Relaxed structures: Pbam Ru5Si3(010) on Fm-3m Cu(111)

4 cells of Ru5Si3(010) on 15 of Cu(111), with [101] along [2-31]; the film is strained by +3.2% and −4.6% in the plane and +1.5% along its normal. The learned potential PET-MAD placed the film on the substrate, for up to three pairs of terminations. DFT then relaxed up to 6 Å on each side of the interface, with the rest of the substrate held and the rest of the film rigid, and the same atoms of each slab alone.

The interface (90 Cu, 60 Ru and 36 Si atoms), relaxed in r2SCAN+rVV10:
186
Lattice="-1.262 6.5574 0 -12.6197 0 0 0 0 40.32" pbc="T T F"
Cu -11.357 0.724 7.396
Cu -8.833 0.724 7.396
Cu -6.309 0.724 7.396
Cu -3.785 0.724 7.396
Cu -1.261 0.724 7.396
Cu -12.619 2.909 7.396
Cu -10.095 2.909 7.396
Cu -7.571 2.909 7.396
Cu -5.047 2.909 7.396
Cu -2.523 2.909 7.396
Cu -11.357 5.095 7.396
Cu -8.833 5.095 7.396
Cu -6.309 5.095 7.396
Cu -3.785 5.095 7.396
Cu -1.261 5.095 7.396
Cu -12.62 1.452 9.424
Cu -10.096 1.452 9.424
Cu -7.572 1.452 9.424
Cu -5.048 1.452 9.424
Cu -2.524 1.452 9.424
Cu -11.358 3.638 9.424
Cu -8.834 3.638 9.424
Cu -6.31 3.638 9.424
Cu -3.786 3.638 9.424
Cu -1.262 3.638 9.424
Cu -12.62 5.824 9.424
Cu -10.096 5.824 9.424
Cu -7.572 5.824 9.424
Cu -5.048 5.824 9.424
Cu -2.524 5.824 9.424
Cu -12.615 0.002 11.456
Cu -10.091 0.002 11.456
Cu -7.567 0.002 11.456
Cu -5.043 0.002 11.456
Cu -2.519 0.002 11.456
Cu -11.353 2.188 11.456
Cu -8.829 2.188 11.456
Cu -6.305 2.188 11.456
Cu -3.781 2.188 11.456
Cu -1.257 2.188 11.456
Cu -12.615 4.374 11.456
Cu -10.091 4.374 11.456
Cu -7.567 4.374 11.456
Cu -5.043 4.374 11.456
Cu -2.519 4.374 11.456
Cu -11.346 0.729 13.503
Cu -8.833 0.728 13.501
Cu -6.306 0.75 13.508
Cu -3.79 0.721 13.505
Cu -1.242 0.715 13.523
Cu -12.613 2.901 13.511
Cu -10.089 2.928 13.496
Cu -7.576 2.918 13.509
Cu -5.032 2.919 13.514
Cu -2.522 2.901 13.502
Cu -11.351 5.094 13.51
Cu -8.828 5.114 13.506
Cu -6.314 5.1 13.499
Cu -3.775 5.098 13.526
Cu -1.259 5.096 13.502
Cu -2.524 1.394 15.525
Cu -10.09 1.51 15.53
Cu -6.317 3.614 15.527
Cu -1.27 3.618 15.529
Cu -12.633 5.823 15.53
Cu -7.574 5.882 15.543
Cu -12.571 1.415 15.594
Cu -7.608 1.455 15.573
Cu -5.049 1.457 15.586
Cu -11.362 3.621 15.575
Cu -3.745 3.617 15.589
Cu -8.855 3.68 15.558
Cu -10.102 5.825 15.559
Cu -5.07 5.788 15.555
Cu -2.5 5.785 15.621
Cu -10.138 0.106 17.459
Cu -1.257 2.133 17.478
Cu -12.649 4.399 17.522
Cu -7.517 4.451 17.48
Cu -6.386 2.131 17.636
Cu -3.699 2.087 17.619
Cu -8.811 2.341 17.639
Cu -5.063 4.252 17.569
Cu -3.814 6.441 17.587
Cu -7.687 0.01 17.699
Cu -4.994 0 17.667
Cu -10.217 4.419 17.724
Cu -11.417 2.214 17.805
Cu -2.485 4.276 17.805
Cu -1.282 6.503 17.832
Si -9.795 1.411 19.485
Si -0.653 3.266 19.5
Si -3.988 4.926 19.544
Si -7.571 6.556 19.558
Ru -1.641 0.989 19.671
Ru -5.027 2.638 19.673
Ru -8.592 4.269 19.675
Ru -11.958 5.704 19.666
Ru -7.599 1.785 20.312
Ru -4.133 0.035 20.386
Ru -11.084 3.164 20.386
Ru -1.832 5.112 20.446
Si -12.221 0.691 20.932
Si -6.613 3.867 21.024
Si -3.198 2.125 21.102
Si -10.132 5.318 21.128
Ru -9.957 0.889 21.75
Ru -0.909 2.624 21.761
Ru -4.302 4.245 21.767
Ru -7.826 5.883 21.769
Ru -1.997 0.134 22.24
Ru -5.475 1.774 22.222
Ru -8.922 3.382 22.234
Ru -12.364 5 22.261
Si -7.73 1.374 22.906
Si -11.198 2.985 22.916
Si -2.035 4.698 22.95
Si -5.52 6.32 22.918
Ru -12.164 0.842 23.343
Ru -3.016 2.527 23.443
Ru -6.474 4.164 23.394
Ru -9.929 5.779 23.46
Ru -6.204 0.064 24.476
Si -1.627 0.882 24.475
Ru -9.697 1.689 24.47
Si -5.127 2.507 24.473
Ru -13.152 3.311 24.482
Si -8.575 4.123 24.482
Ru -4.01 4.982 24.484
Si -12.055 5.809 24.481
Ru -3.742 0.885 25.515
Ru -7.212 2.524 25.515
Ru -10.682 4.163 25.515
Ru -1.533 5.803 25.515
Si -8.197 0.318 25.891
Si -11.668 1.957 25.891
Si -2.518 3.597 25.891
Si -5.989 5.236 25.891
Ru -10.45 0.011 26.699
Ru -1.3 1.65 26.699
Ru -4.771 3.29 26.699
Ru -8.241 4.929 26.699
Ru -5.877 0.83 27.168
Ru -9.347 2.47 27.168
Ru -12.818 4.109 27.168
Ru -3.668 5.748 27.168
Si -3.624 1.138 27.974
Si -7.095 2.778 27.974
Si -10.565 4.417 27.974
Si -1.416 6.056 27.974
Ru -8.315 0.064 28.348
Ru -11.786 1.703 28.348
Ru -2.637 3.342 28.348
Ru -6.107 4.982 28.348
Si -6.194 0.089 29.39
Ru -1.635 0.882 29.418
Si -9.665 1.728 29.39
Ru -5.106 2.522 29.418
Si -13.135 3.367 29.39
Ru -8.576 4.161 29.418
Si -3.986 5.007 29.39
Ru -12.047 5.801 29.418
Ru -4.084 0.097 30.463
Ru -7.554 1.737 30.463
Ru -11.024 3.376 30.463
Ru -1.875 5.015 30.463
Si -12.216 0.738 30.671
Si -3.067 2.378 30.671
Si -6.537 4.017 30.671
Si -10.008 5.656 30.671
Ru -9.987 1.012 31.633
Ru -0.837 2.651 31.633
Ru -4.308 4.29 31.633
Ru -7.778 5.93 31.633
Ru -1.944 0.186 32.122
Ru -5.415 1.826 32.122
Ru -8.885 3.465 32.122
Ru -12.356 5.104 32.122
Si -7.796 1.177 32.793
Si -11.266 2.816 32.793
Si -2.117 4.455 32.793
Si -5.588 6.095 32.793
Ru -12.307 0.544 33.001
Ru -3.157 2.183 33.001
Ru -6.628 3.823 33.001
Ru -10.098 5.462 33.001

The strained slab of Pbam Ru5Si3(010) alone (60 Ru and 36 Si atoms), relaxed in r2SCAN+rVV10:
96
Lattice="-1.262 6.5574 0 -12.6197 0 0 0 0 26.88" pbc="T T F"
Si -6.451 0.238 6.744
Si -9.42 1.6 6.732
Si -0.772 3.517 6.744
Si -3.741 4.878 6.732
Ru -1.678 1.086 6.784
Ru -4.921 2.592 6.787
Ru -8.619 4.365 6.784
Ru -11.862 5.87 6.787
Ru -11.134 3.116 7.45
Ru -5.455 6.394 7.451
Si -12.108 0.945 7.791
Si -6.429 4.223 7.791
Ru -7.417 2.061 7.913
Ru -1.738 5.34 7.913
Si -3.16 2.151 8.189
Si -10.101 5.43 8.188
Ru -9.89 0.933 8.946
Ru -0.935 2.668 8.943
Ru -4.211 4.212 8.946
Ru -7.876 5.947 8.943
Ru -2.212 0.229 9.36
Ru -5.217 1.636 9.366
Ru -9.153 3.508 9.36
Ru -12.158 4.914 9.366
Si -11.299 2.769 10.007
Si -5.62 6.048 10.007
Si -7.654 1.524 10.246
Si -1.975 4.803 10.246
Ru -12.266 0.601 10.253
Ru -6.587 3.88 10.253
Ru -2.959 2.609 10.694
Ru -9.9 5.887 10.694
Si -1.625 0.826 11.604
Ru -9.773 1.691 11.588
Si -5.146 2.492 11.604
Ru -13.098 3.273 11.591
Si -8.565 4.105 11.604
Ru -4.094 4.97 11.588
Si -12.086 5.771 11.604
Ru -7.419 6.552 11.591
Ru -3.757 0.846 12.647
Ru -7.227 2.485 12.647
Ru -10.698 4.125 12.647
Ru -1.548 5.764 12.647
Si -8.213 0.279 13.023
Si -11.683 1.918 13.023
Si -2.534 3.558 13.023
Si -6.004 5.197 13.023
Ru -1.315 1.611 13.831
Ru -4.786 3.251 13.831
Ru -8.256 4.89 13.831
Ru -11.727 6.529 13.831
Ru -5.892 0.791 14.299
Ru -9.362 2.431 14.299
Ru -12.833 4.07 14.299
Ru -3.683 5.709 14.299
Si -3.639 1.099 15.106
Si -7.11 2.739 15.106
Si -10.58 4.378 15.106
Si -1.431 6.018 15.106
Ru -8.331 0.025 15.48
Ru -11.801 1.664 15.48
Ru -2.652 3.303 15.48
Ru -6.122 4.943 15.48
Si -6.209 0.05 16.521
Ru -1.651 0.844 16.549
Si -9.68 1.689 16.521
Ru -5.121 2.483 16.549
Si -13.15 3.328 16.521
Ru -8.591 4.122 16.549
Si -4.001 4.968 16.521
Ru -12.062 5.761 16.549
Ru -4.099 0.058 17.595
Ru -7.569 1.698 17.595
Ru -11.04 3.337 17.595
Ru -1.89 4.976 17.595
Si -12.231 0.699 17.803
Si -3.082 2.339 17.803
Si -6.552 3.978 17.803
Si -10.023 5.617 17.803
Ru -10.002 0.973 18.765
Ru -0.852 2.612 18.765
Ru -4.323 4.251 18.765
Ru -7.793 5.891 18.765
Ru -1.96 0.147 19.254
Ru -5.43 1.787 19.254
Ru -8.9 3.426 19.254
Ru -12.371 5.065 19.254
Si -7.811 1.138 19.925
Si -11.281 2.777 19.925
Si -2.132 4.416 19.925
Si -5.603 6.056 19.925
Ru -12.322 0.505 20.133
Ru -3.173 2.144 20.133
Ru -6.643 3.784 20.133
Ru -10.113 5.423 20.133

The interface (90 Cu, 60 Ru and 36 Si atoms), relaxed in r2SCAN+rVV10:
186
Lattice="-1.262 6.5574 0 -12.6197 0 0 0 0 40.32" pbc="T T F"
Cu -11.357 0.724 7.389
Cu -8.833 0.724 7.389
Cu -6.309 0.724 7.389
Cu -3.785 0.724 7.389
Cu -1.261 0.724 7.389
Cu -12.619 2.909 7.389
Cu -10.095 2.909 7.389
Cu -7.571 2.909 7.389
Cu -5.047 2.909 7.389
Cu -2.523 2.909 7.389
Cu -11.357 5.095 7.389
Cu -8.833 5.095 7.389
Cu -6.309 5.095 7.389
Cu -3.785 5.095 7.389
Cu -1.261 5.095 7.389
Cu -12.62 1.452 9.416
Cu -10.096 1.452 9.416
Cu -7.572 1.452 9.416
Cu -5.048 1.452 9.416
Cu -2.524 1.452 9.416
Cu -11.358 3.638 9.416
Cu -8.834 3.638 9.416
Cu -6.31 3.638 9.416
Cu -3.786 3.638 9.416
Cu -1.262 3.638 9.416
Cu -12.62 5.824 9.416
Cu -10.096 5.824 9.416
Cu -7.572 5.824 9.416
Cu -5.048 5.824 9.416
Cu -2.524 5.824 9.416
Cu -12.615 0.002 11.449
Cu -10.091 0.002 11.449
Cu -7.567 0.002 11.449
Cu -5.043 0.002 11.449
Cu -2.519 0.002 11.449
Cu -11.353 2.188 11.449
Cu -8.829 2.188 11.449
Cu -6.305 2.188 11.449
Cu -3.781 2.188 11.449
Cu -1.257 2.188 11.449
Cu -12.615 4.374 11.449
Cu -10.091 4.374 11.449
Cu -7.567 4.374 11.449
Cu -5.043 4.374 11.449
Cu -2.519 4.374 11.449
Cu -8.838 0.733 13.482
Cu -6.301 0.711 13.549
Cu -3.796 0.73 13.497
Cu -1.272 0.717 13.503
Cu -11.364 0.753 13.485
Cu -12.631 2.925 13.489
Cu -10.101 2.946 13.504
Cu -7.577 2.892 13.512
Cu -5.037 2.892 13.534
Cu -2.517 2.915 13.503
Cu -11.374 5.115 13.478
Cu -8.795 5.09 13.493
Cu -6.311 5.076 13.496
Cu -3.786 5.081 13.499
Cu -1.277 5.111 13.487
Cu -10.045 5.765 15.438
Cu -12.666 1.475 15.525
Cu -10.114 1.511 15.506
Cu -2.545 1.466 15.534
Cu -6.329 3.561 15.544
Cu -11.428 3.687 15.544
Cu -1.276 3.718 15.545
Cu -5.063 5.822 15.481
Cu -12.692 5.866 15.508
Cu -7.609 1.397 15.578
Cu -8.831 3.613 15.607
Cu -3.744 3.6 15.603
Cu -2.568 5.801 15.595
Cu -5.045 1.4 15.666
Cu -7.504 5.765 15.651
Cu -11.266 6.496 17.294
Cu -5.066 4.42 17.401
Cu -2.647 0.042 17.508
Cu -11.452 2.212 17.534
Cu -1.32 2.381 17.484
Cu -6.391 2.048 17.631
Cu -10.224 4.304 17.577
Cu -8.847 6.439 17.563
Cu -0.19 0.118 17.659
Cu -7.55 4.214 17.747
Cu -8.891 2.1 17.751
Cu -3.852 2.168 17.792
Cu -12.725 4.591 17.757
Cu -2.665 4.441 18.091
Cu -6.365 6.431 18.065
Ru -10.929 0.52 19.361
Ru -5.423 3.413 19.52
Ru -1.947 1.34 19.602
Ru -9.065 5.054 19.645
Si -4.36 5.596 19.649
Si -6.731 0.713 19.732
Si -10.187 2.75 19.654
Si -1.024 3.569 19.738
Ru -7.757 2.88 20.188
Ru -11.564 4.68 20.228
Ru -4.351 1.24 20.307
Ru -1.678 5.944 20.262
Ru -3.152 3.695 20.897
Ru -6.635 5.37 20.897
Ru -8.967 0.511 21.004
Ru -12.27 2.025 21.015
Ru -9.829 3.125 21.948
Si -5.387 3.514 21.947
Ru -4.08 6.2 21.908
Si -12.419 6.547 21.858
Ru -6.415 1.278 22.036
Si -1.865 1.909 21.961
Si -8.795 5.35 22.004
Ru -13.365 4.357 22.175
Si -8.483 1.46 23.131
Si -6.205 6.241 23.094
Ru -0.47 0.345 23.224
Ru -3.948 2.01 23.151
Si -11.876 2.899 23.196
Ru -7.417 3.71 23.201
Si -2.845 4.54 23.152
Ru -10.885 5.309 23.246
Ru -10.571 1.256 24.148
Ru -4.922 4.562 24.168
Ru -8.379 6.235 24.2
Ru -1.463 2.835 24.256
Si -2.447 0.673 24.663
Si -5.883 2.381 24.676
Si -9.345 4.038 24.699
Si -12.824 5.652 24.684
Ru -4.69 0.364 25.412
Ru -8.16 2.003 25.412
Ru -11.631 3.642 25.412
Ru -2.482 5.282 25.412
Ru -12.737 1.183 25.88
Ru -3.588 2.822 25.88
Ru -7.058 4.462 25.88
Ru -10.528 6.101 25.88
Si -10.484 1.491 26.686
Si -1.335 3.131 26.686
Si -4.806 4.77 26.686
Si -8.276 6.409 26.686
Ru -2.556 0.417 27.063
Ru -6.027 2.057 27.063
Ru -9.497 3.696 27.063
Ru -12.967 5.335 27.063
Si -0.447 0.419 28.1
Ru -8.49 1.243 28.108
Si -3.917 2.058 28.1
Ru -11.961 2.883 28.108
Si -7.388 3.697 28.1
Ru -2.811 4.522 28.108
Si -10.858 5.337 28.1
Ru -6.282 6.161 28.108
Ru -10.958 0.422 29.157
Ru -1.808 2.061 29.157
Ru -5.279 3.7 29.157
Ru -8.749 5.34 29.157
Si -6.514 0.974 29.599
Si -9.984 2.614 29.599
Si -0.835 4.253 29.599
Si -4.305 5.892 29.599
Ru -4.25 1.313 30.336
Ru -7.72 2.952 30.336
Ru -11.191 4.592 30.336
Ru -2.042 6.231 30.336
Ru -8.807 0.508 30.763
Ru -12.278 2.148 30.763
Ru -3.129 3.787 30.763
Ru -6.599 5.426 30.763
Si -11.084 0.129 31.582
Si -1.935 1.769 31.582
Si -5.406 3.408 31.582
Si -8.876 5.047 31.582
Ru -6.39 1.216 32.088
Ru -9.86 2.856 32.088
Ru -13.331 4.495 32.088
Ru -4.181 6.135 32.088
Ru -0.385 0.526 32.895
Ru -3.855 2.165 32.895
Ru -7.325 3.805 32.895
Ru -10.796 5.444 32.895
Si -8.532 1.171 33.031
Si -12.003 2.81 33.031
Si -2.854 4.449 33.031
Si -6.324 6.089 33.031

The strained slab of Pbam Ru5Si3(010) alone (60 Ru and 36 Si atoms), relaxed in r2SCAN+rVV10:
96
Lattice="-1.262 6.5574 0 -12.6197 0 0 0 0 26.88" pbc="T T F"
Ru -2.027 1.637 6.703
Ru -5.497 3.279 6.7
Ru -8.965 4.92 6.699
Ru -12.437 6.554 6.703
Si -6.657 0.686 6.895
Si -10.127 2.322 6.895
Si -0.978 3.962 6.895
Si -4.449 5.603 6.895
Ru -4.296 1.255 7.589
Ru -7.766 2.895 7.589
Ru -11.233 4.532 7.588
Ru -2.086 6.172 7.589
Ru -8.862 0.477 8.053
Ru -12.333 2.117 8.052
Ru -3.184 3.757 8.052
Ru -6.655 5.396 8.053
Si -11.069 0.244 9.044
Si -1.92 1.884 9.044
Si -5.391 3.52 9.042
Si -8.862 5.157 9.041
Ru -6.415 1.227 9.237
Ru -9.886 2.864 9.237
Ru -13.355 4.506 9.236
Ru -4.206 6.146 9.236
Ru -0.496 0.366 10.259
Si -8.524 1.214 10.306
Ru -3.967 2.006 10.26
Si -11.995 2.853 10.306
Ru -7.437 3.644 10.26
Si -2.845 4.495 10.305
Ru -10.908 5.283 10.26
Si -6.315 6.134 10.306
Ru -10.637 1.204 11.347
Ru -1.488 2.845 11.346
Ru -4.957 4.484 11.345
Ru -8.428 6.123 11.346
Si -2.454 0.679 11.799
Si -5.924 2.318 11.8
Si -9.395 3.957 11.8
Si -12.866 5.596 11.799
Ru -4.725 0.322 12.541
Ru -8.195 1.961 12.541
Ru -11.665 3.6 12.541
Ru -2.516 5.24 12.541
Ru -12.771 1.141 13.009
Ru -3.622 2.78 13.009
Ru -7.093 4.42 13.009
Ru -10.563 6.059 13.009
Si -10.519 1.449 13.815
Si -1.37 3.088 13.815
Si -4.84 4.728 13.815
Si -8.31 6.367 13.815
Ru -2.591 0.375 14.192
Ru -6.061 2.014 14.192
Ru -9.532 3.654 14.192
Ru -13.002 5.293 14.192
Si -0.482 0.377 15.229
Ru -8.525 1.201 15.237
Si -3.952 2.016 15.229
Ru -11.995 2.84 15.237
Si -7.423 3.655 15.229
Ru -2.846 4.48 15.237
Si -10.893 5.295 15.229
Ru -6.316 6.119 15.237
Ru -10.992 0.38 16.287
Ru -1.843 2.019 16.287
Ru -5.313 3.658 16.287
Ru -8.784 5.298 16.287
Si -6.548 0.932 16.728
Si -10.019 2.571 16.728
Si -0.869 4.211 16.728
Si -4.34 5.85 16.728
Ru -4.285 1.271 17.465
Ru -7.755 2.91 17.465
Ru -11.225 4.55 17.465
Ru -2.076 6.189 17.465
Ru -8.842 0.466 17.892
Ru -12.312 2.106 17.892
Ru -3.163 3.745 17.892
Ru -6.634 5.384 17.892
Si -11.119 0.087 18.711
Si -1.97 1.726 18.711
Si -5.44 3.366 18.711
Si -8.911 5.005 18.711
Ru -6.425 1.174 19.217
Ru -9.895 2.814 19.217
Ru -13.365 4.453 19.217
Ru -4.216 6.092 19.217
Ru -0.419 0.484 20.024
Ru -3.89 2.123 20.024
Ru -7.36 3.762 20.024
Ru -10.831 5.402 20.024
Si -8.567 1.128 20.16
Si -12.037 2.768 20.16
Si -2.888 4.407 20.16
Si -6.359 6.046 20.16

The interface (90 Cu, 60 Ru and 36 Si atoms), relaxed in r2SCAN+rVV10:
186
Lattice="-1.262 6.5574 0 -12.6197 0 0 0 0 40.32" pbc="T T F"
Cu -11.357 0.724 7.401
Cu -8.833 0.724 7.401
Cu -6.309 0.724 7.401
Cu -3.785 0.724 7.401
Cu -1.261 0.724 7.401
Cu -12.619 2.909 7.401
Cu -10.095 2.909 7.401
Cu -7.571 2.909 7.401
Cu -5.047 2.909 7.401
Cu -2.523 2.909 7.401
Cu -11.357 5.095 7.401
Cu -8.833 5.095 7.401
Cu -6.309 5.095 7.401
Cu -3.785 5.095 7.401
Cu -1.261 5.095 7.401
Cu -12.62 1.452 9.428
Cu -10.096 1.452 9.428
Cu -7.572 1.452 9.428
Cu -5.048 1.452 9.428
Cu -2.524 1.452 9.428
Cu -11.358 3.638 9.428
Cu -8.834 3.638 9.428
Cu -6.31 3.638 9.428
Cu -3.786 3.638 9.428
Cu -1.262 3.638 9.428
Cu -12.62 5.824 9.428
Cu -10.096 5.824 9.428
Cu -7.572 5.824 9.428
Cu -5.048 5.824 9.428
Cu -2.524 5.824 9.428
Cu -12.615 0.002 11.461
Cu -10.091 0.002 11.461
Cu -7.567 0.002 11.461
Cu -5.043 0.002 11.461
Cu -2.519 0.002 11.461
Cu -11.353 2.188 11.461
Cu -8.829 2.188 11.461
Cu -6.305 2.188 11.461
Cu -3.781 2.188 11.461
Cu -1.257 2.188 11.461
Cu -12.615 4.374 11.461
Cu -10.091 4.374 11.461
Cu -7.567 4.374 11.461
Cu -5.043 4.374 11.461
Cu -2.519 4.374 11.461
Cu -11.333 0.75 13.525
Cu -8.823 0.726 13.505
Cu -6.286 0.727 13.53
Cu -3.763 0.737 13.504
Cu -1.248 0.739 13.505
Cu -12.616 2.928 13.496
Cu -10.073 2.924 13.528
Cu -7.551 2.905 13.507
Cu -5.017 2.913 13.523
Cu -2.502 2.938 13.516
Cu -11.347 5.104 13.51
Cu -8.798 5.1 13.527
Cu -6.292 5.1 13.508
Cu -3.774 5.103 13.502
Cu -1.24 5.123 13.512
Cu -12.622 1.487 15.541
Cu -2.508 1.511 15.547
Cu -11.385 3.618 15.546
Cu -6.279 3.628 15.538
Cu -10.067 5.79 15.535
Cu -5.041 5.849 15.539
Cu -2.534 5.833 15.541
Cu -7.58 1.412 15.556
Cu -4.99 1.429 15.589
Cu -10.041 1.47 15.609
Cu -8.758 3.61 15.586
Cu -3.754 3.666 15.597
Cu -1.249 3.714 15.58
Cu -7.498 5.814 15.621
Cu -12.591 5.865 15.579
Cu -0.083 0.048 17.537
Cu -2.551 0.104 17.512
Cu -6.313 2.138 17.464
Cu -10.099 4.234 17.474
Cu -5.051 4.457 17.548
Cu -11.345 2.073 17.639
Cu -1.231 2.325 17.577
Cu -11.214 6.52 17.616
Cu -8.791 6.455 17.584
Cu -3.812 2.294 17.715
Cu -7.487 4.344 17.718
Cu -12.55 4.454 17.679
Cu -2.566 4.482 17.799
Cu -8.725 2.155 17.891
Cu -5.024 0.068 17.988
Si -6.802 0.894 19.56
Si -10.267 2.572 19.621
Ru -5.719 3.185 19.637
Si -1.135 3.993 19.605
Si -4.59 5.688 19.561
Ru -2.247 1.46 19.681
Ru -9.201 4.874 19.656
Ru -12.681 6.474 19.667
Si -12.766 1.539 20.716
Si -3.62 3.147 20.691
Si -7.091 4.843 20.693
Si -10.573 6.506 20.704
Ru -4.704 0.771 20.797
Ru -8.169 2.461 20.808
Ru -11.657 4.104 20.825
Ru -2.486 5.642 20.788
Ru -10.656 1.603 21.774
Ru -1.513 3.182 21.792
Ru -4.97 4.84 21.771
Ru -8.443 6.526 21.766
Si -2.722 0.48 22.229
Si -6.186 2.16 22.227
Si -9.674 3.803 22.244
Si -13.157 5.396 22.268
Ru -0.457 0.833 22.988
Ru -3.928 2.471 22.985
Ru -7.406 4.137 22.981
Ru -10.878 5.787 22.989
Ru -5.04 0.018 23.438
Ru -8.514 1.672 23.443
Ru -11.985 3.305 23.449
Ru -2.833 4.931 23.442
Si -10.766 1.339 24.265
Si -1.617 2.975 24.285
Si -5.089 4.616 24.269
Si -8.557 6.263 24.258
Ru -2.594 0.783 24.636
Ru -6.065 2.428 24.634
Ru -9.535 4.076 24.641
Ru -13.005 5.709 24.653
Si -4.696 0.804 25.685
Ru -12.743 1.619 25.684
Si -8.166 2.443 25.685
Ru -3.594 3.258 25.684
Si -11.636 4.082 25.685
Ru -7.064 4.898 25.684
Si -2.487 5.722 25.685
Ru -10.535 6.537 25.684
Ru -6.808 0.803 26.745
Ru -10.278 2.442 26.745
Ru -1.129 4.082 26.745
Ru -4.599 5.721 26.745
Si -11.263 0.236 27.121
Si -2.114 1.876 27.121
Si -5.585 3.515 27.121
Si -9.055 5.154 27.121
Ru -4.366 1.569 27.93
Ru -7.837 3.208 27.93
Ru -11.307 4.847 27.93
Ru -2.158 6.487 27.93
Ru -8.952 0.732 28.408
Ru -12.422 2.371 28.408
Ru -3.273 4.01 28.408
Ru -6.743 5.65 28.408
Si -6.668 1.126 29.115
Si -10.138 2.765 29.115
Si -0.989 4.404 29.115
Si -4.459 6.044 29.115
Ru -11.377 0.007 29.664
Ru -2.227 1.647 29.664
Ru -5.698 3.286 29.664
Ru -9.168 4.925 29.664
Ru -4.756 0.715 30.59
Ru -8.226 2.354 30.59
Ru -11.697 3.993 30.59
Ru -2.548 5.633 30.59
Si -9.264 0.005 30.665
Si -12.735 1.644 30.665
Si -3.585 3.284 30.665
Si -7.056 4.923 30.665
Ru -7.15 0.028 32
Si -2.655 0.685 31.976
Ru -10.621 1.667 32
Si -6.125 2.324 31.976
Ru -1.472 3.306 32
Si -9.596 3.963 31.976
Ru -4.942 4.946 32
Si -13.066 5.603 31.976
Ru -0.488 0.807 32.847
Ru -3.959 2.446 32.847
Ru -7.429 4.085 32.847
Ru -10.9 5.725 32.847
Ru -5.007 0.095 33.089
Ru -8.478 1.734 33.089
Ru -11.948 3.373 33.089
Ru -2.799 5.013 33.089

The strained slab of Pbam Ru5Si3(010) alone (60 Ru and 36 Si atoms), relaxed in r2SCAN+rVV10:
96
Lattice="-1.262 6.5574 0 -12.6197 0 0 0 0 26.88" pbc="T T F"
Si -6.768 0.766 6.853
Ru -2.185 1.588 6.948
Si -10.235 2.415 6.855
Si -1.089 4.056 6.854
Si -4.553 5.701 6.859
Ru -5.666 3.223 6.955
Ru -9.131 4.873 6.967
Ru -12.596 6.509 6.96
Si -12.695 1.614 7.935
Si -3.554 3.222 7.94
Si -7.016 4.888 7.943
Si -10.475 6.548 7.937
Ru -4.631 0.805 8.068
Ru -8.106 2.445 8.064
Ru -11.575 4.086 8.066
Ru -2.419 5.736 8.071
Ru -7.099 0 9.097
Ru -10.582 1.629 9.096
Ru -1.435 3.269 9.086
Ru -4.896 4.893 9.086
Si -2.636 0.576 9.44
Si -6.089 2.259 9.411
Si -9.574 3.86 9.435
Si -13.039 5.508 9.43
Ru -0.393 0.884 10.237
Ru -3.857 2.517 10.243
Ru -7.333 4.163 10.242
Ru -10.799 5.802 10.235
Ru -4.968 0.048 10.707
Ru -8.444 1.691 10.706
Ru -11.917 3.332 10.706
Ru -2.763 4.968 10.707
Si -10.688 1.387 11.562
Si -1.537 3.029 11.563
Si -5.005 4.671 11.565
Si -8.477 6.31 11.567
Ru -2.522 0.822 11.886
Ru -5.995 2.462 11.876
Ru -9.466 4.103 11.881
Ru -12.935 5.742 11.879
Ru -9.202 0.011 12.942
Si -4.625 0.835 12.943
Ru -12.673 1.65 12.942
Si -8.095 2.474 12.943
Ru -3.523 3.29 12.942
Si -11.566 4.114 12.943
Ru -6.994 4.929 12.942
Si -2.417 5.753 12.943
Ru -6.737 0.834 14.003
Ru -10.207 2.474 14.003
Ru -1.058 4.113 14.003
Ru -4.529 5.752 14.003
Si -11.193 0.268 14.379
Si -2.043 1.907 14.379
Si -5.514 3.546 14.379
Si -8.984 5.186 14.379
Ru -4.296 1.6 15.187
Ru -7.766 3.239 15.187
Ru -11.236 4.879 15.187
Ru -2.087 6.518 15.187
Ru -8.881 0.763 15.666
Ru -12.352 2.402 15.666
Ru -3.203 4.042 15.666
Ru -6.673 5.681 15.666
Si -6.597 1.157 16.372
Si -10.068 2.796 16.372
Si -0.918 4.436 16.372
Si -4.389 6.075 16.372
Ru -11.306 0.039 16.922
Ru -2.157 1.678 16.922
Ru -5.627 3.317 16.922
Ru -9.097 4.957 16.922
Ru -4.686 0.746 17.847
Ru -8.156 2.385 17.847
Ru -11.626 4.025 17.847
Ru -2.477 5.664 17.847
Si -9.194 0.036 17.922
Si -12.664 1.676 17.922
Si -3.515 3.315 17.922
Si -6.985 4.955 17.922
Si -2.584 0.716 19.233
Si -6.055 2.355 19.233
Si -9.525 3.995 19.233
Si -12.995 5.634 19.233
Ru -7.08 0.059 19.257
Ru -10.55 1.698 19.257
Ru -1.401 3.338 19.257
Ru -4.871 4.977 19.257
Ru -0.418 0.838 20.105
Ru -3.888 2.477 20.105
Ru -7.359 4.117 20.105
Ru -10.829 5.756 20.105
Ru -4.937 0.126 20.346
Ru -8.407 1.765 20.346
Ru -11.878 3.405 20.346
Ru -2.728 5.044 20.346
